Relaxed structures from a DFT study of these cases:
- W on Al's site in Mo3Al (Pm-3n)
- W on Mo's site in Mo3Al (Pm-3n)

They can include metastable forms and reference structures, such as a clean host or a free molecule. Learned potentials proposed many of the starting structures, and made any amorphous part.

A periodic cell (Al53Mo162W), relaxed in r2SCAN:
216
Lattice="14.8408 0 0 0 14.8408 0 0 0 14.8408" pbc="T T T"
W 0 0 0
Al 4.97 0 0
Al 9.871 0 0
Mo 2.49 1.235 0
Mo 7.42 1.24 0
Mo 12.35 1.235 0
Mo 2.462 3.713 0
Mo 7.42 3.715 0
Mo 12.379 3.713 0
Al 4.945 4.949 0
Al 9.896 4.949 0
Al 0 4.97 0
Mo 2.476 6.187 0
Mo 7.42 6.185 0
Mo 12.365 6.187 0
Mo 2.476 8.654 0
Mo 7.42 8.656 0
Mo 12.365 8.654 0
Al 0 9.871 0
Al 4.945 9.892 0
Al 9.896 9.892 0
Mo 2.462 11.128 0
Mo 7.42 11.126 0
Mo 12.379 11.128 0
Mo 2.49 13.606 0
Mo 7.42 13.601 0
Mo 12.35 13.606 0
Mo 0 2.49 1.235
Mo 4.95 2.48 1.238
Mo 9.891 2.48 1.238
Mo 0 7.42 1.24
Mo 4.947 7.42 1.237
Mo 9.894 7.42 1.237
Mo 0 12.35 1.235
Mo 4.95 12.361 1.238
Mo 9.891 12.361 1.238
Mo 1.235 0 2.49
Mo 3.713 0 2.462
Mo 6.187 0 2.476
Mo 8.654 0 2.476
Mo 11.128 0 2.462
Mo 13.606 0 2.49
Al 2.478 2.478 2.478
Al 7.42 2.475 2.472
Al 12.363 2.478 2.478
Mo 1.238 4.95 2.48
Mo 3.709 4.949 2.475
Mo 6.183 4.948 2.473
Mo 8.658 4.948 2.473
Mo 11.132 4.949 2.475
Mo 13.603 4.95 2.48
Al 2.472 7.42 2.475
Al 7.42 7.42 2.475
Al 12.369 7.42 2.475
Mo 1.238 9.891 2.48
Mo 3.709 9.892 2.475
Mo 6.183 9.892 2.473
Mo 8.658 9.892 2.473
Mo 11.132 9.892 2.475
Mo 13.603 9.891 2.48
Al 2.478 12.363 2.478
Al 7.42 12.366 2.472
Al 12.363 12.363 2.478
Mo 0 2.462 3.713
Mo 4.949 2.475 3.709
Mo 9.892 2.475 3.709
Mo 0 7.42 3.715
Mo 4.946 7.42 3.711
Mo 9.895 7.42 3.711
Mo 0 12.379 3.713
Mo 4.949 12.366 3.709
Mo 9.892 12.366 3.709
Al 4.949 0 4.945
Al 9.892 0 4.945
Mo 2.48 1.238 4.95
Mo 7.42 1.237 4.947
Mo 12.361 1.238 4.95
Mo 2.475 3.709 4.949
Mo 7.42 3.711 4.946
Mo 12.366 3.709 4.949
Al 0 4.945 4.949
Al 4.947 4.947 4.947
Al 9.894 4.947 4.947
Mo 2.473 6.183 4.948
Mo 7.42 6.184 4.948
Mo 12.367 6.183 4.948
Mo 2.473 8.658 4.948
Mo 7.42 8.657 4.948
Mo 12.367 8.658 4.948
Al 0 9.896 4.949
Al 4.947 9.894 4.947
Al 9.894 9.894 4.947
Mo 2.475 11.132 4.949
Mo 7.42 11.13 4.946
Mo 12.366 11.132 4.949
Mo 2.48 13.603 4.95
Mo 7.42 13.604 4.947
Mo 12.361 13.603 4.95
Al 0 0 4.97
Mo 0 2.476 6.187
Mo 4.948 2.473 6.183
Mo 9.892 2.473 6.183
Mo 0 7.42 6.185
Mo 4.948 7.42 6.184
Mo 9.893 7.42 6.184
Mo 0 12.365 6.187
Mo 4.948 12.367 6.183
Mo 9.892 12.367 6.183
Mo 1.24 0 7.42
Mo 3.715 0 7.42
Mo 6.185 0 7.42
Mo 8.656 0 7.42
Mo 11.126 0 7.42
Mo 13.601 0 7.42
Al 2.475 2.472 7.42
Al 7.42 2.475 7.42
Al 12.366 2.472 7.42
Mo 1.237 4.947 7.42
Mo 3.711 4.946 7.42
Mo 6.184 4.948 7.42
Mo 8.657 4.948 7.42
Mo 11.13 4.946 7.42
Mo 13.604 4.947 7.42
Al 2.475 7.42 7.42
Al 7.42 7.42 7.42
Al 12.366 7.42 7.42
Mo 1.237 9.894 7.42
Mo 3.711 9.895 7.42
Mo 6.184 9.893 7.42
Mo 8.657 9.893 7.42
Mo 11.13 9.895 7.42
Mo 13.604 9.894 7.42
Al 2.475 12.369 7.42
Al 7.42 12.366 7.42
Al 12.366 12.369 7.42
Mo 0 2.476 8.654
Mo 4.948 2.473 8.658
Mo 9.892 2.473 8.658
Mo 0 7.42 8.656
Mo 4.948 7.42 8.657
Mo 9.893 7.42 8.657
Mo 0 12.365 8.654
Mo 4.948 12.367 8.658
Mo 9.892 12.367 8.658
Al 0 0 9.871
Al 4.949 0 9.896
Al 9.892 0 9.896
Mo 2.48 1.238 9.891
Mo 7.42 1.237 9.894
Mo 12.361 1.238 9.891
Mo 2.475 3.709 9.892
Mo 7.42 3.711 9.895
Mo 12.366 3.709 9.892
Al 0 4.945 9.892
Al 4.947 4.947 9.894
Al 9.894 4.947 9.894
Mo 2.473 6.183 9.892
Mo 7.42 6.184 9.893
Mo 12.367 6.183 9.892
Mo 2.473 8.658 9.892
Mo 7.42 8.657 9.893
Mo 12.367 8.658 9.892
Al 0 9.896 9.892
Al 4.947 9.894 9.894
Al 9.894 9.894 9.894
Mo 2.475 11.132 9.892
Mo 7.42 11.13 9.895
Mo 12.366 11.132 9.892
Mo 2.48 13.603 9.891
Mo 7.42 13.604 9.894
Mo 12.361 13.603 9.891
Mo 0 2.462 11.128
Mo 4.949 2.475 11.132
Mo 9.892 2.475 11.132
Mo 0 7.42 11.126
Mo 4.946 7.42 11.13
Mo 9.895 7.42 11.13
Mo 0 12.379 11.128
Mo 4.949 12.366 11.132
Mo 9.892 12.366 11.132
Mo 1.235 0 12.35
Mo 3.713 0 12.379
Mo 6.187 0 12.365
Mo 8.654 0 12.365
Mo 11.128 0 12.379
Mo 13.606 0 12.35
Al 2.478 2.478 12.363
Al 7.42 2.475 12.369
Al 12.363 2.478 12.363
Mo 1.238 4.95 12.361
Mo 3.709 4.949 12.366
Mo 6.183 4.948 12.367
Mo 8.658 4.948 12.367
Mo 11.132 4.949 12.366
Mo 13.603 4.95 12.361
Al 2.472 7.42 12.366
Al 7.42 7.42 12.366
Al 12.369 7.42 12.366
Mo 1.238 9.891 12.361
Mo 3.709 9.892 12.366
Mo 6.183 9.892 12.367
Mo 8.658 9.892 12.367
Mo 11.132 9.892 12.366
Mo 13.603 9.891 12.361
Al 2.478 12.363 12.363
Al 7.42 12.366 12.369
Al 12.363 12.363 12.363
Mo 0 2.49 13.606
Mo 4.95 2.48 13.603
Mo 9.891 2.48 13.603
Mo 0 7.42 13.601
Mo 4.947 7.42 13.604
Mo 9.894 7.42 13.604
Mo 0 12.35 13.606
Mo 4.95 12.361 13.603
Mo 9.891 12.361 13.603

A periodic cell (Al54Mo161W), relaxed in r2SCAN:
216
Lattice="14.8408 0 0 0 14.8408 0 0 0 14.8408" pbc="T T T"
Al 14.837 0 0
Mo 2.471 1.237 0.007
Mo 7.421 1.237 0
Mo 12.366 1.238 0
Mo 2.474 3.711 0
Mo 7.421 3.71 0
Mo 12.367 3.71 0
Al 0 4.946 0.001
Al 4.947 4.947 0
Al 9.894 4.947 0
Mo 2.473 6.184 0
Mo 7.421 6.184 0
Mo 12.368 6.184 0
Mo 2.473 8.657 0
Mo 7.421 8.657 0
Mo 12.368 8.657 0
Al 0 9.895 0.001
Al 4.947 9.894 0
Al 9.894 9.894 0
Mo 2.474 11.129 0
Mo 7.421 11.13 0
Mo 12.367 11.131 0
Mo 2.471 13.604 0.007
Mo 7.421 13.604 0
Mo 12.366 13.603 0
Mo 0.003 2.467 1.237
Mo 4.949 2.473 1.236
Mo 9.893 2.474 1.237
Mo 0 7.42 1.237
Mo 4.947 7.42 1.237
Mo 9.894 7.42 1.237
Mo 0.003 12.374 1.237
Mo 4.949 12.367 1.236
Mo 9.893 12.367 1.237
W 1.237 0 2.473
Mo 3.726 0 2.473
Mo 6.19 0 2.473
Mo 8.657 0 2.473
Mo 11.124 0 2.473
Mo 13.589 0 2.473
Al 2.478 2.473 2.473
Al 7.421 2.475 2.473
Al 12.367 2.475 2.473
Mo 1.237 4.945 2.473
Mo 3.711 4.947 2.473
Mo 6.184 4.948 2.473
Mo 8.658 4.948 2.473
Mo 11.131 4.947 2.473
Mo 13.604 4.946 2.473
Al 2.473 7.42 2.473
Al 7.42 7.42 2.473
Al 12.368 7.42 2.473
Mo 1.237 9.896 2.473
Mo 3.711 9.894 2.473
Mo 6.184 9.893 2.473
Mo 8.658 9.893 2.473
Mo 11.131 9.894 2.473
Mo 13.604 9.894 2.473
Al 2.478 12.368 2.473
Al 7.421 12.366 2.473
Al 12.367 12.366 2.473
Mo 0.003 2.467 3.71
Mo 4.949 2.473 3.711
Mo 9.893 2.474 3.71
Mo 0 7.42 3.71
Mo 4.947 7.42 3.71
Mo 9.894 7.42 3.71
Mo 0.003 12.374 3.71
Mo 4.949 12.367 3.711
Mo 9.893 12.367 3.71
Al 4.947 0 4.948
Al 9.893 0 4.948
Al 14.837 0 4.947
Mo 2.471 1.237 4.94
Mo 7.421 1.237 4.947
Mo 12.366 1.238 4.947
Mo 2.474 3.711 4.947
Mo 7.421 3.71 4.947
Mo 12.367 3.71 4.947
Al 0 4.946 4.946
Al 4.947 4.947 4.947
Al 9.894 4.947 4.947
Mo 2.473 6.184 4.947
Mo 7.421 6.184 4.947
Mo 12.368 6.184 4.947
Mo 2.473 8.657 4.947
Mo 7.421 8.657 4.947
Mo 12.368 8.657 4.947
Al 0 9.895 4.946
Al 4.947 9.894 4.947
Al 9.894 9.894 4.947
Mo 2.474 11.129 4.947
Mo 7.421 11.13 4.947
Mo 12.367 11.131 4.947
Mo 2.471 13.604 4.94
Mo 7.421 13.604 4.947
Mo 12.366 13.603 4.947
Mo 0 2.474 6.185
Mo 4.947 2.474 6.184
Mo 9.894 2.474 6.184
Mo 0 7.42 6.183
Mo 4.947 7.42 6.184
Mo 9.894 7.42 6.184
Mo 0 12.367 6.185
Mo 4.947 12.367 6.184
Mo 9.894 12.367 6.184
Mo 1.237 0 7.418
Mo 3.71 0 7.42
Mo 6.184 0 7.421
Mo 8.657 0 7.421
Mo 11.13 0 7.421
Mo 13.603 0 7.42
Al 2.473 2.473 7.419
Al 7.42 2.474 7.421
Al 12.367 2.474 7.421
Mo 1.237 4.947 7.42
Mo 3.71 4.947 7.42
Mo 6.184 4.947 7.421
Mo 8.657 4.947 7.42
Mo 11.131 4.947 7.42
Mo 13.604 4.947 7.42
Al 2.473 7.42 7.42
Al 7.42 7.42 7.42
Al 12.368 7.42 7.42
Mo 1.237 9.894 7.42
Mo 3.71 9.894 7.42
Mo 6.184 9.894 7.421
Mo 8.657 9.894 7.42
Mo 11.131 9.894 7.42
Mo 13.604 9.894 7.42
Al 2.473 12.368 7.419
Al 7.42 12.367 7.421
Al 12.367 12.367 7.421
Mo 0 2.473 8.657
Mo 4.947 2.473 8.657
Mo 9.894 2.473 8.657
Mo 0 7.42 8.657
Mo 4.947 7.42 8.657
Mo 9.894 7.42 8.657
Mo 0 12.367 8.657
Mo 4.947 12.367 8.657
Mo 9.894 12.367 8.657
Al 0 0 9.894
Al 4.947 0 9.894
Al 9.894 0 9.894
Mo 2.473 1.237 9.894
Mo 7.42 1.237 9.894
Mo 12.367 1.237 9.894
Mo 2.473 3.71 9.894
Mo 7.42 3.71 9.894
Mo 12.367 3.71 9.894
Al 0 4.947 9.894
Al 4.947 4.947 9.894
Al 9.894 4.947 9.894
Mo 2.473 6.184 9.894
Mo 7.42 6.184 9.894
Mo 12.367 6.184 9.894
Mo 2.473 8.657 9.894
Mo 7.42 8.657 9.894
Mo 12.367 8.657 9.894
Al 0 9.894 9.894
Al 4.947 9.894 9.894
Al 9.894 9.894 9.894
Mo 2.473 11.131 9.894
Mo 7.42 11.131 9.894
Mo 12.367 11.131 9.894
Mo 2.473 13.604 9.894
Mo 7.42 13.604 9.894
Mo 12.367 13.604 9.894
Mo 0 2.473 11.13
Mo 4.947 2.473 11.131
Mo 9.894 2.473 11.131
Mo 0 7.42 11.131
Mo 4.947 7.42 11.131
Mo 9.894 7.42 11.131
Mo 0 12.367 11.13
Mo 4.947 12.367 11.131
Mo 9.894 12.367 11.131
Mo 1.237 0 12.37
Mo 3.71 0 12.368
Mo 6.184 0 12.367
Mo 8.657 0 12.367
Mo 11.13 0 12.366
Mo 13.603 0 12.367
Al 2.473 2.473 12.368
Al 7.42 2.474 12.367
Al 12.367 2.474 12.367
Mo 1.237 4.947 12.368
Mo 3.71 4.947 12.367
Mo 6.184 4.947 12.367
Mo 8.657 4.947 12.367
Mo 11.131 4.947 12.367
Mo 13.604 4.947 12.367
Al 2.473 7.42 12.367
Al 7.42 7.42 12.367
Al 12.368 7.42 12.367
Mo 1.237 9.894 12.368
Mo 3.71 9.894 12.367
Mo 6.184 9.894 12.367
Mo 8.657 9.894 12.367
Mo 11.131 9.894 12.367
Mo 13.604 9.894 12.367
Al 2.473 12.368 12.368
Al 7.42 12.367 12.367
Al 12.367 12.367 12.367
Mo 0 2.474 13.603
Mo 4.947 2.474 13.604
Mo 9.894 2.474 13.604
Mo 0 7.42 13.604
Mo 4.947 7.42 13.604
Mo 9.894 7.42 13.604
Mo 0 12.367 13.603
Mo 4.947 12.367 13.604
Mo 9.894 12.367 13.604
Al 4.947 0 14.839
Al 9.893 0 14.839
